Relaxed structures: P-3m1 HfSe2(0001) on P63/mmc BaAgSb(0001)

7 cells of HfSe2(0001) on 4 of BaAgSb(0001), with [41-50] along [11-20]; the film is strained by −2.5% and −2.5% in the plane and +2.1% along its normal. The learned potential PET-MAD placed the film on the substrate, for up to three pairs of terminations. DFT then relaxed up to 6 Å on each side of the interface, with the rest of the substrate held and the rest of the film rigid, and the same atoms of each slab alone.

The interface (20 Ag, 20 Ba, 28 Hf, 20 Sb and 56 Se atoms), relaxed in r2SCAN+rVV10:
144
Lattice="-9.6881 0 0 4.8441 -8.3902 0 0 0 60.48" pbc="T T F"
Ba 2.304 -4.26 6.665
Ba -0.118 -0.065 6.665
Ag -2.358 -6.955 8.492
Sb -4.843 -5.591 8.452
Ag -4.78 -2.76 8.492
Sb -7.264 -1.396 8.452
Ag 2.377 -7.018 8.733
Sb 0.01 -5.586 8.691
Ag -0.045 -2.823 8.733
Sb -2.412 -1.391 8.691
Ba -4.822 -8.376 10.912
Ba -7.244 -4.181 10.912
Ba -2.451 -4.209 10.858
Ba -4.873 -0.013 10.858
Sb -2.422 -6.992 13.199
Sb 2.422 -6.992 13.199
Ag -4.844 -5.593 13.199
Ag 0 -5.593 13.199
Sb -4.844 -2.797 13.199
Sb 0 -2.797 13.199
Ag -7.266 -1.398 13.199
Ag -2.422 -1.398 13.199
Ba -2.422 -4.195 15.501
Ba 2.422 -4.195 15.501
Ba -4.844 0 15.501
Ba 0 0 15.501
Ag -2.422 -6.992 17.803
Ag 2.422 -6.992 17.803
Sb -4.844 -5.593 17.803
Sb 0 -5.593 17.803
Ag -4.844 -2.797 17.803
Ag 0 -2.797 17.803
Sb -7.266 -1.398 17.803
Sb -2.422 -1.398 17.803
Ba -2.422 -4.195 20.105
Ba 2.422 -4.195 20.105
Ba -4.844 0 20.105
Ba 0 0 20.105
Sb -2.422 -6.992 22.407
Sb 2.422 -6.992 22.407
Ag -4.844 -5.593 22.407
Ag 0 -5.593 22.407
Sb -4.844 -2.797 22.407
Sb 0 -2.797 22.407
Ag -7.266 -1.398 22.407
Ag -2.422 -1.398 22.407
Ba -2.405 -4.188 24.735
Ba -4.811 -0.007 24.723
Ba 4.818 -8.382 24.792
Ba 2.432 -4.219 24.785
Sb -7.256 -1.408 26.902
Ag -2.464 -6.99 26.959
Sb 0.036 -5.61 27.006
Ag -4.882 -2.809 27.028
Sb -4.804 -5.586 27.054
Ag 0.015 -2.751 27.089
Sb -2.42 -1.39 27.084
Ag 2.454 -6.949 27.184
Ba -2.269 -4.201 29.218
Ba -5.069 -0.021 29.175
Se -4.729 -7.423 31.696
Se -1.253 -6.269 31.687
Se 2.206 -5.034 31.707
Se -0.578 -2.627 31.702
Se -6.796 -1.45 31.718
Se -4.083 -3.817 31.767
Se -3.287 -0.265 31.778
Hf 2.915 -7.002 33.347
Hf -3.357 -5.856 33.34
Hf 0.155 -4.638 33.315
Hf -8.883 -1.011 33.316
Hf -0.555 -8.258 33.386
Hf -6.147 -3.438 33.376
Hf -2.62 -2.264 33.401
Se -2.631 -7.834 34.925
Se 0.832 -6.631 34.928
Se -5.384 -5.43 34.947
Se -1.919 -4.277 34.918
Se 1.493 -3.026 34.926
Se -1.232 -0.637 34.937
Se -4.706 -1.85 34.957
Se -4.691 -7.44 38.002
Se -1.231 -6.242 38.002
Se 2.229 -5.043 38.002
Se -3.999 -3.845 38.002
Se -0.539 -2.646 38.002
Se -6.767 -1.447 38.002
Se -3.307 -0.249 38.002
Hf -0.54 -8.239 39.597
Hf 2.92 -7.04 39.597
Hf -3.308 -5.842 39.597
Hf 0.152 -4.643 39.597
Hf -6.077 -3.444 39.597
Hf -2.616 -2.246 39.597
Hf -8.845 -1.047 39.597
Se -2.619 -7.84 41.192
Se 0.841 -6.642 41.192
Se -5.387 -5.443 41.192
Se -1.927 -4.245 41.192
Se 1.533 -3.046 41.192
Se -4.695 -1.847 41.192
Se -1.235 -0.649 41.192
Se -4.691 -7.44 44.32
Se -1.231 -6.242 44.32
Se 2.229 -5.043 44.32
Se -3.999 -3.845 44.32
Se -0.539 -2.646 44.32
Se -6.767 -1.447 44.32
Se -3.307 -0.249 44.32
Hf -0.54 -8.239 45.916
Hf 2.92 -7.04 45.916
Hf -3.308 -5.842 45.916
Hf 0.152 -4.643 45.916
Hf -6.077 -3.444 45.916
Hf -2.616 -2.246 45.916
Hf -8.845 -1.047 45.916
Se -2.619 -7.84 47.511
Se 0.841 -6.642 47.511
Se -5.387 -5.443 47.511
Se -1.927 -4.245 47.511
Se 1.533 -3.046 47.511
Se -4.695 -1.847 47.511
Se -1.235 -0.649 47.511
Se -4.696 -7.437 50.681
Se -1.236 -6.238 50.681
Se 2.224 -5.04 50.681
Se -4.004 -3.841 50.681
Se -0.544 -2.642 50.681
Se -6.772 -1.444 50.681
Se -3.312 -0.245 50.681
Hf -0.54 -8.242 52.273
Hf 2.92 -7.043 52.273
Hf -3.308 -5.845 52.273
Hf 0.152 -4.646 52.273
Hf -6.076 -3.447 52.273
Hf -2.616 -2.249 52.273
Hf -8.844 -1.05 52.273
Se -2.622 -7.837 53.865
Se 0.838 -6.639 53.865
Se -5.39 -5.44 53.865
Se -1.93 -4.242 53.865
Se 1.53 -3.043 53.865
Se -4.698 -1.844 53.865
Se -1.238 -0.646 53.865

The strained slab of P-3m1 HfSe2(0001) alone (28 Hf and 56 Se atoms), relaxed in r2SCAN+rVV10:
84
Lattice="-9.6881 0 0 4.8441 -8.3902 0 0 0 35.84" pbc="T T F"
Se -4.694 -7.425 6.836
Se -1.233 -6.227 6.836
Se 2.226 -5.029 6.836
Se -4.002 -3.83 6.835
Se -0.541 -2.632 6.835
Se -6.77 -1.433 6.835
Se -3.309 -0.234 6.836
Hf -0.541 -8.224 8.433
Hf 2.919 -7.026 8.434
Hf -3.309 -5.827 8.433
Hf 0.151 -4.628 8.434
Hf -6.077 -3.43 8.433
Hf -2.617 -2.231 8.432
Hf -8.845 -1.033 8.433
Se -2.617 -7.823 10.03
Se 0.843 -6.624 10.031
Se -5.385 -5.425 10.03
Se -1.925 -4.227 10.03
Se 1.536 -3.028 10.03
Se -4.693 -1.83 10.03
Se -1.232 -0.631 10.03
Se -4.693 -7.43 13.166
Se -1.233 -6.231 13.166
Se 2.227 -5.033 13.166
Se -4.001 -3.834 13.166
Se -0.541 -2.636 13.166
Se -6.769 -1.437 13.166
Se -3.309 -0.238 13.166
Hf -0.543 -8.229 14.761
Hf 2.917 -7.03 14.761
Hf -3.311 -5.831 14.761
Hf 0.149 -4.633 14.761
Hf -6.079 -3.434 14.761
Hf -2.619 -2.236 14.761
Hf -8.847 -1.037 14.761
Se -2.621 -7.83 16.357
Se 0.839 -6.632 16.357
Se -5.389 -5.433 16.357
Se -1.929 -4.234 16.357
Se 1.531 -3.036 16.357
Se -4.697 -1.837 16.357
Se -1.237 -0.639 16.357
Se -4.693 -7.43 19.485
Se -1.233 -6.231 19.485
Se 2.227 -5.033 19.485
Se -4.001 -3.834 19.485
Se -0.541 -2.636 19.485
Se -6.769 -1.437 19.485
Se -3.309 -0.238 19.485
Hf -0.543 -8.229 21.08
Hf 2.917 -7.03 21.08
Hf -3.311 -5.831 21.08
Hf 0.149 -4.633 21.08
Hf -6.079 -3.434 21.08
Hf -2.619 -2.236 21.08
Hf -8.847 -1.037 21.08
Se -2.621 -7.83 22.675
Se 0.839 -6.632 22.675
Se -5.389 -5.433 22.675
Se -1.929 -4.234 22.675
Se 1.531 -3.036 22.675
Se -4.697 -1.837 22.675
Se -1.237 -0.639 22.675
Se -4.698 -7.427 25.845
Se -1.238 -6.228 25.845
Se 2.222 -5.029 25.845
Se -4.006 -3.831 25.845
Se -0.546 -2.632 25.845
Se -6.774 -1.433 25.845
Se -3.314 -0.235 25.845
Hf -0.542 -8.232 27.437
Hf 2.918 -7.033 27.437
Hf -3.31 -5.834 27.437
Hf 0.15 -4.636 27.437
Hf -6.078 -3.437 27.437
Hf -2.618 -2.239 27.437
Hf -8.846 -1.04 27.437
Se -2.624 -7.827 29.029
Se 0.836 -6.629 29.029
Se -5.392 -5.43 29.029
Se -1.932 -4.231 29.029
Se 1.528 -3.033 29.029
Se -4.7 -1.834 29.029
Se -1.24 -0.636 29.029
